Relaxed structures: Pm-3m Na3OCl(110) on I-42d CuGaSe2(110)

3 cells of Na3OCl(110) on 2 of CuGaSe2(110), with [1-11] along [1-10]; the film is strained by +3.0% and +1.7% in the plane and −1.5% along its normal. The learned potential PET-MAD placed the film on the substrate, for up to three pairs of terminations. DFT then relaxed up to 6 Å on each side of the interface, with the rest of the substrate held and the rest of the film rigid, and the same atoms of each slab alone.

The interface (18 Cl, 24 Cu, 24 Ga, 54 Na, 18 O and 48 Se atoms), relaxed in r2SCAN+rVV10:
186
Lattice="4.6083 6.4309 0 -8.9742 6.4309 0 0 0 56" pbc="T T F"
Se -3.401 2.473 6.983
Se -5.584 8.904 6.983
Se -7.938 5.701 7.325
Se -1.146 5.7 7.325
Cu -1.494 3.41 7.928
Ga -5.898 6.819 7.903
Ga 0.893 6.819 7.903
Cu -3.676 9.841 7.928
Cu -6.474 9.459 9.125
Cu 0.317 9.459 9.125
Se 0.098 2.423 9.337
Se -4.485 5.522 9.333
Se 2.306 5.522 9.333
Ga -2.25 6.434 9.322
Ga 4.541 6.435 9.322
Se -2.085 8.853 9.337
Ga -1.067 3.226 11.293
Se -7.863 5.647 11.313
Se -1.071 5.647 11.313
Cu -5.586 6.423 11.278
Cu 1.205 6.423 11.278
Se -5.537 8.832 11.269
Se 1.254 8.832 11.269
Ga -3.25 9.657 11.293
Cu 0 0 13.272
Se 0.021 2.399 13.287
Ga -4.487 3.215 13.272
Ga 2.304 3.215 13.272
Se -4.448 5.639 13.256
Se 2.343 5.639 13.256
Cu -2.183 6.431 13.272
Se -2.161 8.83 13.287
Cu -1.091 3.215 15.249
Se -1.07 5.615 15.234
Ga -5.579 6.431 15.249
Ga 1.213 6.431 15.249
Cu -3.274 9.646 15.249
Se -3.253 12.045 15.234
Se -3.356 2.424 15.265
Se -5.539 8.855 15.265
Ga 0 0 17.227
Se 0.039 2.424 17.212
Cu -4.487 3.215 17.227
Cu 2.304 3.215 17.227
Se -4.466 5.615 17.243
Se 2.326 5.615 17.243
Ga -2.183 6.431 17.227
Se -2.144 8.855 17.212
Ga -1.091 3.215 19.205
Se -7.843 5.639 19.221
Se -1.052 5.639 19.221
Cu -5.579 6.431 19.205
Cu 1.213 6.431 19.205
Se -5.557 8.83 19.19
Se 1.234 8.83 19.19
Ga -3.274 9.646 19.205
Cu 0 0 21.183
Se 0.021 2.399 21.198
Ga -4.487 3.215 21.183
Ga 2.304 3.215 21.183
Se -4.448 5.639 21.168
Se 2.343 5.639 21.168
Cu -2.183 6.431 21.183
Se -2.161 8.83 21.198
Se -1.07 5.615 23.146
Se -3.253 12.045 23.146
Se -3.356 2.424 23.176
Cu -1.091 3.215 23.161
Ga -5.579 6.431 23.161
Ga 1.213 6.431 23.161
Se -5.539 8.855 23.176
Cu -3.274 9.646 23.161
Se 0.06 2.442 25.102
Ga -8.943 6.455 25.137
Ga -2.165 6.464 25.135
Se -2.17 8.886 25.134
Se -4.448 5.616 25.173
Se 2.366 5.599 25.152
Cu -6.625 9.609 25.211
Cu 0.11 9.634 25.173
Se 1.274 8.634 27.037
Ga -1.13 3.19 27.093
Se -0.986 5.627 27.084
Se -7.826 5.656 27.144
Ga -3.355 9.646 27.144
Se -5.572 8.719 27.188
Cu -5.44 6.2 27.316
Cu 1.447 6.143 27.368
Ga -4.752 3.592 28.348
Ga 1.908 3.872 28.304
Cu -2.448 6.606 28.639
Cu 4.221 6.685 28.61
Se -0.016 2.563 29.112
Se -2.139 8.905 29.102
Se -4.411 5.639 29.398
Se 2.348 5.802 29.645
Na -1.642 4.306 31.299
Na -1.576 10.746 31.496
Na -5.998 10.446 31.728
Na 0.646 6.5 32.195
Na -8.379 6.585 32.304
Cl -3.876 2.966 32.446
Na -3.87 6.467 32.438
O 2.937 6.131 32.461
O -1.592 6.156 32.469
O -6.162 6.197 32.593
Cl 0.6 3.033 32.694
Cl -3.758 9.404 32.692
Na -1.695 1.633 33.793
Na -1.524 8.013 33.816
Na -6.099 7.989 33.932
Na -1.515 4.843 34.259
Na -6.241 4.873 34.352
Na 2.882 4.946 34.393
Na -3.898 3.032 35.598
O -1.642 3.026 35.6
Na 0.623 2.96 35.629
Na -3.815 9.372 35.615
O -6.083 9.475 35.62
O -1.547 9.45 35.61
Cl -8.428 6.25 35.717
Cl -3.879 6.231 35.699
Cl 0.679 6.233 35.692
Na -1.655 1.401 37.195
Na -6.142 4.616 37.195
Na -1.615 4.616 37.195
Na 2.913 4.616 37.195
Na -6.102 7.832 37.195
Na -1.574 7.832 37.195
Cl -3.899 3.009 38.74
Cl 0.629 3.009 38.74
Na -8.387 6.226 38.739
O -6.122 6.224 38.739
Na -3.859 6.226 38.739
O -1.595 6.224 38.739
Na 0.668 6.226 38.739
O 2.933 6.224 38.739
Cl -3.818 9.44 38.74
Na -1.655 1.401 40.284
Na -6.142 4.616 40.283
Na -1.615 4.616 40.283
Na 2.913 4.616 40.283
Na -6.102 7.832 40.284
Na -1.574 7.832 40.284
Na -3.9 3.01 41.828
O -1.635 3.009 41.828
Na 0.628 3.01 41.828
Cl -8.386 6.224 41.828
Cl -3.858 6.224 41.828
Cl 0.669 6.224 41.828
O -6.082 9.439 41.828
Na -3.819 9.441 41.828
O -1.555 9.439 41.828
Na -1.655 1.401 43.372
Na -6.142 4.616 43.372
Na -1.615 4.616 43.372
Na 2.913 4.616 43.372
Na -6.102 7.832 43.372
Na -1.574 7.832 43.372
Cl -3.911 3.018 44.852
Cl 0.617 3.018 44.852
Na -8.39 6.211 44.935
Na -3.862 6.211 44.935
Na 0.665 6.211 44.935
Cl -3.83 9.449 44.852
O -6.126 6.248 44.95
O -1.598 6.248 44.95
O 2.929 6.248 44.95
Na -1.657 1.711 46.163
Na -6.103 8.142 46.163
Na -1.576 8.142 46.163
Na -6.146 4.844 46.724
Na -1.619 4.844 46.724
Na 2.909 4.844 46.724
O -1.642 2.957 47.978
Cl -8.387 6.224 48.019
Cl -3.86 6.223 48.019
Cl 0.668 6.223 48.019
O -6.089 9.387 47.978
O -1.561 9.387 47.978
Na -3.908 3.289 48.089
Na 0.62 3.289 48.089
Na -3.827 9.72 48.089
Na -6.112 7.497 48.999
Na -1.584 7.497 48.999
Na 2.943 7.497 48.999

The strained slab of Pm-3m Na3OCl(110) alone (18 Cl, 54 Na and 18 O atoms), relaxed in r2SCAN+rVV10:
90
Lattice="4.6083 6.4309 0 -8.9742 6.4309 0 0 0 30.72" pbc="T T F"
Na -1.605 4.254 6.644
Na 2.922 4.254 6.644
Na -1.525 10.685 6.644
Na -8.375 6.481 7.541
Na -3.848 6.481 7.541
Na 0.68 6.481 7.541
Cl -3.883 2.982 7.634
Cl 0.645 2.982 7.634
Cl -3.802 9.413 7.634
O -6.113 6.148 7.661
O -1.586 6.148 7.661
O 2.942 6.148 7.661
Na -1.647 1.6 8.928
Na -6.093 8.031 8.928
Na -1.566 8.031 8.928
Na -6.136 4.904 9.476
Na -1.609 4.904 9.476
Na 2.919 4.904 9.476
Na -3.888 2.955 10.706
O -1.626 3.015 10.696
Na 0.639 2.955 10.706
O -6.072 9.445 10.696
Na -3.807 9.386 10.706
O -1.545 9.445 10.696
Cl -8.385 6.233 10.789
Cl -3.858 6.233 10.789
Cl 0.67 6.233 10.789
Na -1.646 1.382 12.271
Na -6.133 4.597 12.272
Na -1.606 4.597 12.272
Na 2.921 4.597 12.272
Na -6.093 7.813 12.271
Na -1.566 7.813 12.271
Cl -3.89 2.99 13.816
Cl 0.637 2.99 13.816
Na -8.378 6.207 13.816
O -6.114 6.205 13.816
Na -3.851 6.207 13.816
O -1.586 6.205 13.816
Na 0.677 6.207 13.816
O 2.941 6.205 13.816
Cl -3.809 9.421 13.816
Na -1.646 1.381 15.36
Na -6.134 4.597 15.36
Na -1.606 4.597 15.36
Na 2.921 4.597 15.36
Na -6.093 7.812 15.36
Na -1.566 7.812 15.36
Na -3.891 2.991 16.904
O -1.627 2.989 16.904
Na 0.636 2.991 16.904
Cl -8.377 6.205 16.905
Cl -3.85 6.205 16.905
Cl 0.678 6.205 16.905
O -6.073 9.42 16.904
Na -3.81 9.422 16.904
O -1.546 9.42 16.904
Na -1.646 1.382 18.448
Na -6.133 4.597 18.449
Na -1.606 4.597 18.449
Na 2.921 4.597 18.449
Na -6.093 7.813 18.448
Na -1.566 7.813 18.448
Cl -3.902 2.999 19.929
Cl 0.625 2.999 19.929
Cl -3.821 9.43 19.929
Na -8.381 6.192 20.012
O -6.117 6.228 20.026
Na -3.853 6.192 20.012
O -1.589 6.228 20.026
Na 0.674 6.192 20.012
O 2.938 6.228 20.026
Na -1.648 1.692 21.24
Na -6.095 8.123 21.24
Na -1.567 8.123 21.24
Na -6.137 4.825 21.801
Na -1.61 4.825 21.801
Na 2.918 4.825 21.801
O -1.634 2.937 23.055
Cl -8.379 6.204 23.095
Cl -3.851 6.204 23.095
Cl 0.676 6.204 23.095
O -6.08 9.368 23.055
O -1.553 9.368 23.055
Na -3.899 3.27 23.165
Na 0.628 3.27 23.165
Na -3.818 9.701 23.165
Na -6.103 7.478 24.076
Na -1.576 7.478 24.076
Na 2.952 7.478 24.076
